Relaxed structures from a DFT study of these cases:
- Si3H8 adsorbed on amorphous Si3N4 with 4.3 NH2 and 4.3 NH per nm²
- the reaction N-H* + Si3H8 → N-SiH2(SiH3)* + SiH4 on amorphous Si3N4 with 4.3 NH2 and 4.3 NH per nm²
- the reaction N-H* + Si3H8 → N-SiH(SiH3)2* + H2 on amorphous Si3N4 with 4.3 NH2 and 4.3 NH per nm²

They can include metastable forms and reference structures, such as a clean host or a free molecule. Learned potentials proposed many of the starting structures, and made any amorphous part.

A slab (H32N46Si33), relaxed in r2SCAN+rVV10 with the first 39 atoms held:
111
Lattice="10.7284 0 0 0.5929 10.8538 0 0 0 30" pbc="T T F"
H 2.188 4.547 6
H 5.754 2.33 6.18
H 10.494 4.26 6.169
H 3.997 7.335 6.398
H 6.981 8.052 6.418
H 3.483 2.948 6.589
H 6.258 10.457 6.727
H 5.228 4.858 6.786
Si 1.007 4.578 6.898
H 1.956 8.568 7.009
H 10.335 1.802 7.178
N 3.734 6.919 7.282
Si 5.192 1.868 7.478
N 3.711 2.662 7.536
N 8.811 6.255 7.483
H 2.967 10.382 7.474
N 5.474 0.144 7.553
H 8.732 0.884 7.606
H 11.187 8.916 7.608
N 0.959 6.191 7.706
Si 7.428 7.49 7.714
N 8.138 0.096 7.828
Si 4.791 5.75 7.882
Si 2.231 7.385 7.867
N 10.335 8.554 8.019
N 1.193 3.546 8.276
Si 10.277 6.88 8.401
N 3.258 10.443 8.433
Si 10.619 2.415 8.501
N 6.178 6.616 8.522
Si 6.696 0.455 8.708
N 6.376 2.136 8.84
Si 2.89 3.427 8.774
Si 9.291 9.658 8.783
Si 8.696 4.95 8.914
N 7.897 8.588 8.904
N 9.094 3.269 8.985
N 3.942 4.813 9.137
N 2.371 7.853 9.543
Si 2.264 0.796 9.616
N 0.542 1.136 9.553
Si 3.485 9.261 9.63
Si 7.498 3.028 9.839
N 9.795 5.969 9.783
N 7.276 4.74 9.895
N 3.078 2.262 9.999
N 4.98 8.626 9.999
Si 6.639 8.918 10.04
Si 6.425 6.2 10.216
N 7.1 10.532 10.346
N 9.642 10.524 10.315
Si 3.921 5.09 10.827
N 3.427 10.56 10.812
Si 10.53 0.267 10.888
Si 1.965 7.057 11.098
N 7.036 7.591 11.102
N 5.013 6.281 11.247
N 2.295 5.334 11.283
Si 10.029 5.747 11.439
N 7.792 2.457 11.459
Si 8.423 10.345 11.511
Si 3.648 2.448 11.629
N 4.633 3.788 11.605
Si 4.703 7.942 11.613
N 0.971 9.666 11.57
N 10.509 4.113 11.787
N 11.107 7.053 11.751
N 3.034 7.985 12.135
N 4.738 1.271 12.256
N 10.493 1.351 12.259
Si 9.445 2.759 12.269
Si 4.38 10.704 12.269
Si 1.426 4.237 12.378
Si 10.635 8.579 12.397
N 8.961 8.868 12.377
Si 6.455 1.778 12.548
H 5.105 4.005 12.479
N 8.731 6.032 12.517
Si 7.917 7.515 12.549
N 2.211 2.694 12.582
N 5.261 9.274 12.588
Si 2.144 9.361 12.805
N 7.385 0.39 12.901
H 8.542 5.324 13.214
Si 1.268 1.379 13.261
N 2.937 10.809 13.324
H 5.748 9.112 13.463
H 7.883 10.685 13.736
N 6.226 2.901 13.822
N 9.094 3.189 13.92
N 0.873 8.775 13.853
N 1.297 4.836 14.001
N 7.038 7.643 14.041
H 0.98 5.793 14.108
H 7.053 3.342 14.206
H 9.849 3.755 14.3
H 6.403 6.888 14.27
H 8.937 2.4 14.536
H 5.516 2.699 14.509
H 2.118 4.701 14.578
H 7.618 7.829 14.849
N 0.834 1.57 14.907
H 0.519 2.471 15.234
H 1.518 1.19 15.547
Si 0.76 8.544 15.535
H 3.93 8.441 15.704
H 0.406 7.13 15.884
H 10.413 9.371 16.156
Si 2.83 8.991 16.547
H 3.101 10.438 16.755
H 2.907 8.332 17.88

A slab (H34N46Si34), relaxed in r2SCAN+rVV10 with the first 39 atoms held:
114
Lattice="10.7284 0 0 0.5929 10.8538 0 0 0 30" pbc="T T F"
H 2.188 4.547 6
H 5.754 2.33 6.18
H 10.494 4.261 6.169
H 3.997 7.335 6.398
H 6.981 8.052 6.417
H 3.483 2.948 6.589
H 6.258 10.457 6.727
H 5.228 4.859 6.786
Si 1.007 4.577 6.898
H 1.956 8.568 7.009
H 10.335 1.802 7.178
N 3.734 6.919 7.282
Si 5.192 1.868 7.478
N 3.711 2.662 7.536
N 8.811 6.255 7.483
H 2.967 10.382 7.474
N 5.474 0.144 7.553
H 8.732 0.884 7.606
H 11.187 8.916 7.608
N 0.959 6.191 7.706
Si 7.428 7.49 7.714
N 8.138 0.096 7.828
Si 4.791 5.75 7.882
Si 2.231 7.385 7.867
N 10.335 8.554 8.019
N 1.193 3.546 8.275
Si 10.277 6.88 8.401
N 3.258 10.443 8.433
Si 10.619 2.415 8.501
N 6.178 6.616 8.522
Si 6.697 0.455 8.707
N 6.376 2.136 8.839
Si 2.889 3.427 8.774
Si 9.291 9.658 8.783
Si 8.696 4.95 8.914
N 7.897 8.588 8.904
N 9.094 3.269 8.985
N 3.942 4.813 9.137
N 2.371 7.853 9.543
Si 2.267 0.796 9.616
N 0.546 1.137 9.552
Si 3.489 9.261 9.63
Si 7.496 3.03 9.837
N 9.795 5.97 9.781
N 7.277 4.742 9.896
N 3.073 2.267 10.007
N 4.984 8.627 9.999
Si 6.642 8.92 10.043
Si 6.424 6.201 10.216
N 7.107 10.534 10.343
N 9.651 10.531 10.307
Si 3.92 5.089 10.828
N 3.436 10.561 10.807
Si 10.533 0.272 10.889
Si 1.97 7.062 11.105
N 7.032 7.592 11.111
N 5.011 6.281 11.235
N 2.301 5.336 11.307
Si 10.03 5.753 11.434
N 7.789 2.461 11.458
Si 8.433 10.35 11.504
Si 3.648 2.449 11.636
N 4.633 3.789 11.609
Si 4.712 7.941 11.615
N 0.975 9.69 11.609
N 11.111 7.054 11.749
N 10.51 4.115 11.779
N 3.041 7.989 12.136
N 4.743 1.271 12.25
N 10.488 1.369 12.249
Si 9.437 2.772 12.256
N 8.976 8.874 12.348
Si 4.387 10.703 12.265
Si 1.421 4.235 12.386
Si 10.648 8.581 12.412
Si 6.454 1.779 12.545
H 5.093 4.012 12.488
N 8.74 6.041 12.521
Si 7.934 7.531 12.549
N 2.213 2.701 12.605
N 5.268 9.273 12.589
Si 2.154 9.359 12.837
N 7.39 0.393 12.897
Si 1.266 1.369 13.246
H 8.543 5.317 13.202
N 2.954 10.823 13.315
H 5.772 9.117 13.456
H 7.861 10.674 13.719
N 6.216 2.892 13.822
N 9.069 3.235 13.895
N 0.869 8.796 13.868
N 1.233 4.875 13.994
H 0.63 5.694 13.978
H 4.813 6.02 14.095
N 7.124 7.721 14.068
H 6.972 3.465 14.163
H 9.861 3.683 14.346
H 6.542 6.961 14.397
H 8.669 2.528 14.499
H 5.494 2.714 14.502
H 0.989 8.106 14.596
H 7.742 8.006 14.816
N 0.83 1.586 14.897
H 10.602 1.822 15.109
H 3.607 7.823 15.144
H 3.644 1.927 15.178
Si 3.995 6.394 15.285
Si 2.212 4.878 15.425
H 1.12 0.809 15.473
Si 3.185 2.892 16.207
H 1.339 5.367 16.538
H 4.892 6.293 16.472
H 4.432 3.368 16.891
H 2.394 2.199 17.253
